Relaxed point defects in Mg2AgAlS4 (I-4)

Each is one defect in a periodic cell, named by the atoms that it adds and removes. Nearby atoms may have rearranged, and its site needn't be the most stable one. Unless it was free, the lattice is the bulk crystal's, which may come from another functional.

P in place of one S atom (Ag6Al6Mg12PS23, charge +1), loosely relaxed in r2SCAN:
48
Lattice="2.7873 -8.3618 -5.6542 2.7873 8.3618 -5.6542 8.3618 -2.7873 5.6542" pbc="T T T"
Mg 8.357 -0.015 -8.494
Ag 5.254 -2.52 -8.094
S 4.087 1.266 -7.178
S 4.194 -4.389 -6.934
S 6.919 -1.151 -6.902
Al 5.423 0.148 -5.762
Mg 8.316 -2.732 -5.655
Al 5.546 -5.603 -5.582
Mg 2.822 8.342 -5.626
P 6.426 1.945 -4.587
S 4.896 3.583 -4.586
S 6.844 -4.198 -4.384
S 4.268 -1.277 -4.433
S 9.791 -1.259 -4.383
S 4.287 -6.946 -4.297
S 12.442 -4.226 -4.308
Mg 5.64 -2.634 -2.975
Ag 8.351 -5.558 -2.857
Mg 11.014 -2.801 -2.949
Ag 2.759 -5.516 -2.846
Ag 2.719 -0.101 -2.783
Ag 8.43 5.526 -2.801
Ag 8.574 -0.077 -2.584
Mg 5.668 2.639 -2.362
S 4.267 -3.973 -1.538
S 7.019 -7.112 -1.358
S 9.724 -9.658 -1.264
S 9.687 -4.033 -1.34
S 6.989 -1.485 -1.293
S 1.44 -1.649 -1.201
S 4.061 1.393 -1.173
S 9.783 1.584 -1.227
S 7.067 4.112 -1.164
Mg 5.661 -5.452 -0.157
Al 2.968 -2.888 -0.1
Mg 11.139 -0.109 -0.057
Al 8.365 -8.335 -0.026
Mg 11.125 -5.562 -0.034
Al 8.371 -2.772 -0.008
Mg 5.542 -0.083 0.122
Al 8.379 2.77 0.089
S 9.605 -6.974 1.273
S 7.13 -4.131 1.292
S 9.64 -1.451 1.324
S 7.102 1.396 1.335
S 4.022 -1.555 1.376
Mg 8.382 -5.562 2.814
Mg 8.345 -0.056 2.841

P in place of one S atom (Ag16Al16Mg32PS63, charge -1), relaxed in r2SCAN:
128
Lattice="11.1491 11.1491 0 -11.1491 11.1491 0 0 11.1491 11.3084" pbc="T T T"
Mg 0.002 0.016 0.016
Al 2.787 2.794 0.002
Al -8.357 8.374 0.002
Mg -5.577 11.158 0.006
Al -2.797 13.946 0.008
Al 2.788 13.951 0.001
Mg -0.005 16.737 0.016
S -1.528 4.153 1.297
S -4.04 7.014 1.3
S 1.531 7.004 1.304
S -7.106 9.733 1.309
S -1.517 9.741 1.286
S 4.043 9.726 1.303
S -9.613 12.59 1.313
S -4.052 12.584 1.31
S 1.519 12.589 1.301
S 7.101 12.584 1.294
S -7.104 15.31 1.301
S -1.54 15.309 1.316
S 4.053 15.313 1.314
S -4.048 18.16 1.298
S 1.537 18.161 1.302
S -1.539 20.876 1.299
Mg -2.786 5.58 2.826
Mg 2.786 5.59 2.829
Ag -5.575 8.363 2.829
Ag -0.003 8.364 2.816
Ag 5.566 8.362 2.813
Mg -2.784 11.151 2.82
Mg 2.782 11.163 2.815
Mg 8.349 11.157 2.823
Ag -5.576 13.942 2.825
Ag -0.002 13.941 2.824
Ag 5.58 13.938 2.826
Mg -2.799 16.731 2.827
Mg 2.792 16.74 2.83
Ag -0.014 19.498 2.815
Mg 2.776 22.298 2.86
Ag -0.01 25.081 2.857
S -1.369 6.858 4.339
S -4.208 9.897 4.343
S 1.356 9.903 4.343
S -6.907 12.412 4.329
S 4.209 12.418 4.347
S -9.803 15.508 4.324
S -4.221 15.479 4.347
S 1.357 15.476 4.346
S 6.936 15.469 4.35
S -6.932 18.001 4.35
S -1.368 17.976 4.344
S -4.237 21.045 4.337
S 1.33 21.013 4.314
S -1.387 23.541 4.321
S -1.363 12.417 4.352
S 4.212 17.995 4.361
Al -0.006 5.59 5.647
Mg -2.798 19.517 5.637
Mg -2.746 25.084 5.646
Mg -2.793 8.372 5.653
Mg 2.787 8.375 5.655
Al -5.58 11.155 5.652
Al -0.002 11.158 5.653
Al 5.576 11.163 5.652
Mg -2.798 13.948 5.655
Mg 2.786 13.95 5.652
Al -5.576 16.738 5.659
Al 0 16.737 5.655
Al 5.579 16.732 5.651
Mg 2.775 19.562 5.654
Al 0.039 22.345 5.69
Mg 2.759 25.079 5.662
S -6.826 15.393 6.948
S -1.292 20.914 6.916
S -1.257 9.8 6.961
S -4.318 12.522 6.96
S 1.26 12.516 6.96
S -1.259 15.372 6.958
S 4.318 15.371 6.957
S -9.884 18.096 6.957
S -4.314 18.096 6.958
S 1.257 18.096 6.956
S 6.833 18.09 6.958
S -6.828 20.949 6.962
S 4.339 20.941 6.961
S -4.305 23.661 6.953
P 1.281 23.689 6.997
S -1.288 26.571 6.954
Ag 2.7 22.366 8.42
Mg 0.004 8.365 8.481
Ag -2.796 11.156 8.48
Mg -0.004 13.944 8.482
Mg 5.585 13.94 8.472
Ag -2.791 16.728 8.485
Ag 2.78 16.727 8.474
Ag 8.349 16.734 8.496
Mg -5.566 19.521 8.486
Mg 5.57 19.52 8.472
Mg -0.007 19.56 8.456
Ag -8.362 22.297 8.486
Ag -2.743 22.292 8.467
Mg 0.007 25.108 8.464
Mg 5.534 25.084 8.474
Ag 2.778 27.855 8.486
S -1.43 12.684 10.005
S -4.157 15.197 9.993
S 1.424 15.203 10.005
S -7.005 18.264 10
S -1.426 18.271 9.992
S 4.144 18.258 9.999
S -9.728 20.78 10.011
S -4.144 20.788 10.006
S 1.439 20.761 10.008
S 6.993 20.779 10.003
S -7 23.838 10
S 4.143 23.83 10.024
S -1.456 23.861 10.01
S -4.162 26.354 10.01
S 1.419 26.374 10.043
S -1.43 29.414 10.008
Al -2.794 13.948 11.303
Mg -5.575 16.734 11.305
Mg -0.007 16.741 11.303
Mg 5.566 16.737 11.303
Al -2.782 19.524 11.302
Al 2.778 19.517 11.304
Al 8.356 19.524 11.302
Mg 0.007 22.325 11.256
Mg 5.562 22.315 11.304

P in place of one S atom (Ag16Al16Mg32PS63, atomic moments summing to 0.6 μB), relaxed in r2SCAN:
128
Lattice="11.1491 11.1491 0 -11.1491 11.1491 0 0 11.1491 11.3084" pbc="T T T"
Mg -5.57 5.586 0.006
Al -2.787 8.365 0.006
Mg -5.578 11.153 0
Mg -0.011 11.156 0.021
Mg 5.578 11.16 0.001
Al -2.799 13.94 0.009
Al 2.79 13.962 0.034
Mg -0.015 16.747 0.017
S -1.524 4.149 1.303
S -4.039 7.003 1.315
S 1.525 7.021 1.291
S -7.1 9.722 1.303
S -1.531 9.718 1.321
S 4.041 9.731 1.293
S -9.616 12.579 1.298
S -4.049 12.575 1.307
S 1.533 12.583 1.315
S 7.102 12.587 1.299
S -7.103 15.311 1.287
S -1.532 15.296 1.309
S 4.067 15.305 1.331
S -4.053 18.153 1.286
S 1.541 18.152 1.3
S -1.541 20.87 1.283
Mg -2.779 5.571 2.834
Mg 2.795 5.6 2.808
Ag -0.006 8.347 2.84
Ag 5.57 8.356 2.81
Mg -2.799 11.147 2.835
Mg 8.354 11.147 2.814
Mg 2.791 11.151 2.833
Ag -0.004 13.937 2.834
Ag 5.589 13.932 2.847
Ag -5.563 13.96 2.801
Mg -2.799 16.724 2.815
Mg 2.791 16.735 2.835
Ag -0.038 19.472 2.788
Ag 5.573 19.507 2.825
Mg 2.777 22.291 2.825
Ag 0.001 25.075 2.826
S 1.356 9.892 4.348
S -6.898 12.405 4.295
S -9.779 15.481 4.313
S -4.217 15.473 4.345
S 1.359 15.472 4.349
S -6.932 17.996 4.346
S -1.373 17.971 4.342
S -4.23 21.043 4.332
S 1.338 20.992 4.293
S -1.363 23.541 4.328
S -1.356 6.819 4.373
S -4.219 9.879 4.365
S -1.366 12.408 4.353
S 4.213 12.413 4.356
S 6.95 15.464 4.37
S 4.222 17.987 4.362
Al -5.576 11.17 5.636
Mg -8.296 13.97 5.596
Al -5.562 16.744 5.649
Mg -2.805 19.505 5.631
Mg 2.76 19.512 5.63
Al 0.004 22.265 5.629
Mg -2.778 8.36 5.663
Mg 2.788 8.367 5.657
Al 0.001 11.153 5.654
Al 5.577 11.152 5.654
Mg -2.791 13.946 5.651
Mg 2.786 13.944 5.656
Al -11.123 16.707 5.657
Al -0.005 16.728 5.651
Al 5.581 16.724 5.661
Mg -2.762 25.067 5.658
S -6.81 15.393 6.95
S -1.284 20.907 6.926
P 1.306 23.677 6.932
S -1.252 9.792 6.962
S -4.323 12.515 6.957
S 1.261 12.511 6.958
S -1.259 15.367 6.957
S 4.32 15.366 6.961
S -9.879 18.078 6.962
S -4.308 18.092 6.96
S 1.252 18.087 6.957
S 6.831 18.092 6.973
S -6.828 20.941 6.959
S 4.259 20.99 6.952
S -4.306 23.652 6.959
S -1.194 26.459 6.969
Ag -2.759 27.834 8.438
Ag -2.789 11.149 8.473
Mg -0.002 13.938 8.478
Mg -5.574 13.959 8.474
Ag -2.782 16.725 8.481
Ag 2.778 16.717 8.473
Mg -11.143 19.507 8.479
Mg -5.566 19.518 8.484
Mg -0.026 19.518 8.465
Mg 5.551 19.535 8.465
Ag -8.362 22.291 8.48
Ag -2.766 22.279 8.467
Ag 2.746 22.375 8.479
Mg -5.569 25.08 8.477
Ag 2.797 27.861 8.485
Mg 0.041 25.058 8.587
S -1.434 12.681 9.997
S -4.147 15.205 10.005
S 1.423 15.197 10.002
S -6.997 18.256 10.002
S -1.43 18.259 10.006
S 4.131 18.268 9.983
S -9.724 20.77 10.005
S -4.142 20.776 10.011
S 1.408 20.786 9.992
S 6.987 20.778 9.99
S -7.004 23.829 9.998
S -1.453 23.812 10.032
S 4.145 23.857 10.015
S -4.144 26.348 9.994
S -1.441 29.397 9.985
S 1.44 26.384 10.056
Mg -0.001 11.155 11.304
Al -2.784 13.945 11.305
Al 2.787 13.939 11.303
Mg -0.002 16.729 11.305
Mg 5.567 16.735 11.283
Al -8.356 19.515 11.305
Al 2.78 19.526 11.295
Al 8.351 19.512 11.288
